Relaxed point defects in In2PbO5 (Cmcm)

Each is one defect in a periodic cell, named by the atoms that it adds and removes. Nearby atoms may have rearranged, and its site needn't be the most stable one. Unless it was free, the lattice is the bulk crystal's, which may come from another functional.

In in place of one Pb atom (In49O120Pb23, charge -1), relaxed in r2SCAN:
192
Lattice="0 10.8699 10.7625 0 10.8699 -10.7625 -12.2659 0 10.7625" pbc="T T T"
O -0.002 10.349 -9.554
Pb 0 8.879 -8.072
O 0.001 13.444 -8.072
O -4.087 10.35 -6.588
O 0.001 10.349 -6.59
O 0.001 7.601 -6.213
O -2.045 13.037 -6.21
In 0 12.38 -6.077
In -4.089 9.355 -4.686
In 0.001 9.357 -4.683
In -2.045 14.798 -4.687
O -2.045 8.7 -4.556
O 0 14.134 -4.551
O -4.088 11.386 -4.174
O 0 11.387 -4.185
Pb -2.039 7.425 -2.684
O -4.092 8.289 -2.696
O 0.001 8.297 -2.689
Pb -4.087 12.859 -2.69
Pb 0 12.852 -2.691
O -2.046 13.73 -2.692
O -2.051 5.954 -1.202
O -8.176 11.386 -1.208
O -4.098 11.387 -1.208
O 0 11.382 -1.228
O -2.042 16.823 -1.21
O 0.001 3.265 -0.832
O -6.133 8.701 -0.831
O -2.052 8.707 -0.845
O -4.086 14.136 -0.829
O 0.001 14.131 -0.827
In -2.044 3.928 -0.695
In -8.177 9.354 -0.696
In -4.087 9.354 -0.691
In -6.13 14.792 -0.693
In -2.037 14.791 -0.691
In -0.001 20.227 -0.699
In 0.001 9.355 -0.644
In 0.001 1.511 0.696
In -6.12 6.949 0.696
In -2.016 6.957 0.711
In 0.001 12.34 0.705
In -8.177 12.38 0.694
In -4.085 12.376 0.697
In -2.048 17.818 0.692
O -2.045 2.166 0.829
O -8.17 7.6 0.831
O -4.08 7.598 0.817
O 0 7.61 0.814
O -10.22 13.036 0.83
O -6.132 13.037 0.83
O -2.045 13.042 0.831
O -4.095 18.47 0.832
O 0 18.471 0.832
O -6.135 4.917 1.208
O -2.049 4.913 1.206
O -8.18 10.349 1.206
O -4.106 10.349 1.209
O -6.133 15.786 1.207
O -2.049 15.79 1.208
O -4.091 2.574 2.691
Pb -6.135 3.445 2.691
Pb -2.045 3.447 2.69
O -10.216 8.014 2.691
O -6.119 8.013 2.691
O -2.039 8.009 2.69
Pb -8.163 8.877 2.69
Pb -4.048 8.869 2.692
In 0.001 8.886 2.691
O -8.174 13.444 2.69
O -4.088 13.448 2.691
O 0.001 13.454 2.691
Pb -10.22 14.317 2.691
Pb -6.129 14.315 2.691
Pb -2.038 14.315 2.691
O -6.147 18.882 2.691
O -2.049 18.883 2.69
Pb -4.102 19.747 2.691
O -10.217 4.92 4.172
O -6.133 4.917 4.173
O -2.047 4.913 4.174
O -8.178 10.35 4.173
O -4.105 10.349 4.174
O -0.004 10.349 4.161
O -10.217 15.782 4.175
O -6.13 15.787 4.173
O -2.046 15.791 4.172
O -6.133 2.168 4.552
O -8.17 7.6 4.55
O -4.08 7.598 4.565
O 0 7.61 4.569
O -10.22 13.036 4.553
O -6.132 13.038 4.552
O -2.046 13.043 4.551
O -8.185 18.467 4.565
O -4.095 18.47 4.551
In -4.088 1.51 4.687
In -10.218 6.948 4.689
In -6.12 6.949 4.686
In -2.015 6.957 4.669
In 0 12.34 4.676
In -8.176 12.38 4.687
In -4.085 12.376 4.685
In -6.146 17.819 4.686
In -2.047 17.819 4.689
In -0.001 9.356 6.025
In -10.227 3.921 6.072
In -6.135 3.922 6.074
In -8.177 9.355 6.076
In -4.088 9.354 6.073
In -10.221 14.797 6.076
In -6.13 14.792 6.074
In -2.038 14.792 6.071
In -8.179 20.223 6.072
O -8.179 3.266 6.209
O -4.09 3.264 6.209
O -10.22 8.699 6.207
O -6.133 8.701 6.211
O -2.053 8.707 6.226
O -8.175 14.134 6.209
O -4.086 14.136 6.21
O 0 14.131 6.207
O -6.133 19.57 6.211
O -10.223 5.953 6.59
O -6.136 5.951 6.587
O -2.052 5.954 6.582
O -8.178 11.386 6.588
O -4.102 11.387 6.59
O 0.001 11.382 6.609
O -10.215 16.823 6.583
O -6.13 16.82 6.588
O -2.043 16.823 6.59
Pb -8.178 1.988 8.07
O -10.219 2.86 8.073
O -6.133 2.858 8.072
Pb -10.226 7.424 8.079
Pb -6.133 7.422 8.071
Pb -2.04 7.424 8.064
O -8.174 8.289 8.066
O -4.092 8.289 8.078
O 0 8.297 8.07
Pb -8.178 12.859 8.072
Pb -4.087 12.859 8.071
Pb 0 12.853 8.071
O -10.219 13.73 8.071
O -6.133 13.728 8.072
O -2.046 13.73 8.072
Pb -10.227 18.295 8.065
Pb -6.133 18.292 8.072
O -8.174 19.159 8.077
O -10.212 5.954 9.561
O -6.128 5.951 9.556
O -8.163 11.386 9.553
O -4.086 11.387 9.556
O 0.001 11.388 9.566
O -10.221 16.823 9.554
O -6.134 16.821 9.556
O -8.175 3.264 9.933
O -10.213 8.706 9.917
O -6.133 8.7 9.931
O -2.045 8.7 9.935
O -8.179 14.136 9.932
O -4.09 14.135 9.934
O -10.221 19.57 9.936
In -10.22 3.927 10.068
In -8.178 9.353 10.071
In -4.089 9.355 10.068
In -10.227 14.792 10.072
In -6.135 14.792 10.069
In -6.145 6.949 11.458
In -10.251 6.956 11.474
In -8.18 12.375 11.459
In -4.089 12.38 11.457
In -10.219 17.818 11.455
O -8.185 7.597 11.579
O -10.219 13.042 11.593
O -6.134 13.037 11.593
O -10.22 4.912 11.969
O -12.261 10.348 11.982
O -8.162 10.348 11.97
O -4.089 10.35 11.97
O -10.219 15.79 11.972
O -10.227 8.008 13.453
Pb -8.218 8.868 13.453
O -8.177 13.447 13.453
Pb -10.227 14.315 13.453
O -8.16 10.348 14.935
O -10.219 13.042 15.314
In -10.25 6.956 15.433
In -8.18 12.375 15.446
O -10.214 8.706 16.988
O -8.166 11.386 17.351
